Relaxed structures: ZrSe2Br2

Biaxial strain was applied to ZrSe2Br2 in the (001) plane. Positive strain is tensile. Indices refer to the conventional cell of the ordered crystal (C2/m). The atoms and the rest of the lattice relaxed, so that the only stress is the imposed one.

ZrSe2Br2 (C2/m), -1.2% biaxial strain in the (001) plane, relaxed in HSE06+D3 (VASP):
{"group": "C2/m", "cell": {"a": 6.703, "b": 12.281, "c": 7.285, "beta": 111.39}, "sites": [["Br", "8j", 0.2247, 0.2115, 0.7643], ["Se", "4i", 0.1374, 0, 0.315], ["Se", "4i", 0.1657, 0.5, 0.8873], ["Zr", "4g", 0, 0.1414, 0]]}

ZrSe2Br2 (C2/m), -1.2% biaxial strain in the (001) plane, relaxed in rVV10 (our DFT code):
{"group": "C2/m", "cell": {"a": 6.732, "b": 12.48, "c": 7.037, "beta": 111.67}, "sites": [["Br", "8j", 0.2292, 0.21, 0.7528], ["Se", "4i", 0.1391, 0, 0.335], ["Se", "4i", 0.1586, 0.5, 0.8795], ["Zr", "4g", 0, 0.141, 0]]}

ZrSe2Br2 (C2/m), -1.2% biaxial strain in the (001) plane, relaxed in r2SCAN+D3(BJ) (our DFT code):
{"group": "C2/m", "cell": {"a": 6.689, "b": 12.325, "c": 7.067, "beta": 111.59}, "sites": [["Br", "8j", 0.2276, 0.2107, 0.7568], ["Se", "4i", 0.1388, 0, 0.3275], ["Se", "4i", 0.1621, 0.5, 0.8813], ["Zr", "4g", 0, 0.1414, 0]]}

ZrSe2Br2 (C2/m), -2.4% biaxial strain in the (001) plane, relaxed in HSE06+D3 (VASP) (doubtful: the result may have an error that comes from the set-up or the analysis):
{"group": "C2/m", "cell": {"a": 6.624, "b": 12.132, "c": 7.379, "beta": 112.1}, "sites": [["Br", "8j", 0.2209, 0.2105, 0.7641], ["Se", "4i", 0.1453, 0, 0.314], ["Se", "4i", 0.1595, 0.5, 0.8874], ["Zr", "4g", 0, 0.1417, 0]]}

ZrSe2Br2 (C2/m), -2.4% biaxial strain in the (001) plane, relaxed in rVV10 (our DFT code):
{"group": "C2/m", "cell": {"a": 6.65, "b": 12.328, "c": 7.086, "beta": 111.53}, "sites": [["Br", "8j", 0.2292, 0.2092, 0.7523], ["Se", "4i", 0.1411, 0, 0.3341], ["Se", "4i", 0.1544, 0.5, 0.8792], ["Zr", "4g", 0, 0.1412, 0]]}

ZrSe2Br2 (C2/m), -2.4% biaxial strain in the (001) plane, relaxed in r2SCAN+D3(BJ) (our DFT code):
{"group": "C2/m", "cell": {"a": 6.608, "b": 12.175, "c": 7.11, "beta": 111.51}, "sites": [["Br", "8j", 0.2273, 0.2098, 0.7561], ["Se", "4i", 0.1415, 0, 0.327], ["Se", "4i", 0.1578, 0.5, 0.8812], ["Zr", "4g", 0, 0.1417, 0]]}

ZrSe2Br2 (C2/m), -3.6% biaxial strain in the (001) plane, relaxed in HSE06+D3 (VASP) (doubtful: the result may have an error that comes from the set-up or the analysis):
{"group": "C2/m", "cell": {"a": 6.548, "b": 11.983, "c": 7.541, "beta": 113.76}, "sites": [["Br", "8j", 0.2122, 0.2094, 0.7643], ["Se", "4i", 0.1511, 0.5, 0.8875], ["Se", "4i", 0.1595, 0, 0.3125], ["Zr", "4g", 0, 0.1421, 0]]}

ZrSe2Br2 (C2/m), -3.6% biaxial strain in the (001) plane, relaxed in rVV10 (our DFT code):
{"group": "C2/m", "cell": {"a": 6.568, "b": 12.177, "c": 7.144, "beta": 111.52}, "sites": [["Br", "8j", 0.2284, 0.2084, 0.7517], ["Se", "4i", 0.1442, 0, 0.3332], ["Se", "4i", 0.1501, 0.5, 0.8791], ["Zr", "4g", 0, 0.1415, 0]]}

ZrSe2Br2 (C2/m), -3.6% biaxial strain in the (001) plane, relaxed in r2SCAN+D3(BJ) (our DFT code):
{"group": "C2/m", "cell": {"a": 6.527, "b": 12.026, "c": 7.166, "beta": 111.62}, "sites": [["Br", "8j", 0.2259, 0.209, 0.7554], ["Se", "4i", 0.1457, 0, 0.3263], ["Se", "4i", 0.1531, 0.5, 0.8814], ["Zr", "4g", 0, 0.142, 0]]}

ZrSe2Br2 (C2/m), -3.6% biaxial strain in the (001) plane, other dimensions held, relaxed in HSE06+D3 (VASP):
{"group": "C2/m", "cell": {"a": 6.54, "b": 11.983, "c": 7.21, "beta": 110.75}, "sites": [["Br", "8j", 0.227, 0.2097, 0.759], ["Se", "4i", 0.1392, 0, 0.3192], ["Se", "4i", 0.1574, 0.5, 0.8849], ["Zr", "4g", 0, 0.142, 0]]}

ZrSe2Br2 (C2/m), -3.6% biaxial strain in the (001) plane, other dimensions held, relaxed in rVV10 (our DFT code):
{"group": "C2/m", "cell": {"a": 6.568, "b": 12.177, "c": 6.957, "beta": 111.14}, "sites": [["Br", "8j", 0.2309, 0.2085, 0.7477], ["Se", "4i", 0.1417, 0, 0.3401], ["Se", "4i", 0.1502, 0.5, 0.8766], ["Zr", "4g", 0, 0.1413, 0]]}

ZrSe2Br2 (C2/m), -3.6% biaxial strain in the (001) plane, other dimensions held, relaxed in r2SCAN+D3(BJ) (our DFT code):
{"group": "C2/m", "cell": {"a": 6.527, "b": 12.026, "c": 6.995, "beta": 111.03}, "sites": [["Br", "8j", 0.2291, 0.2091, 0.7517], ["Se", "4i", 0.1418, 0, 0.3322], ["Se", "4i", 0.154, 0.5, 0.8793], ["Zr", "4g", 0, 0.1419, 0]]}
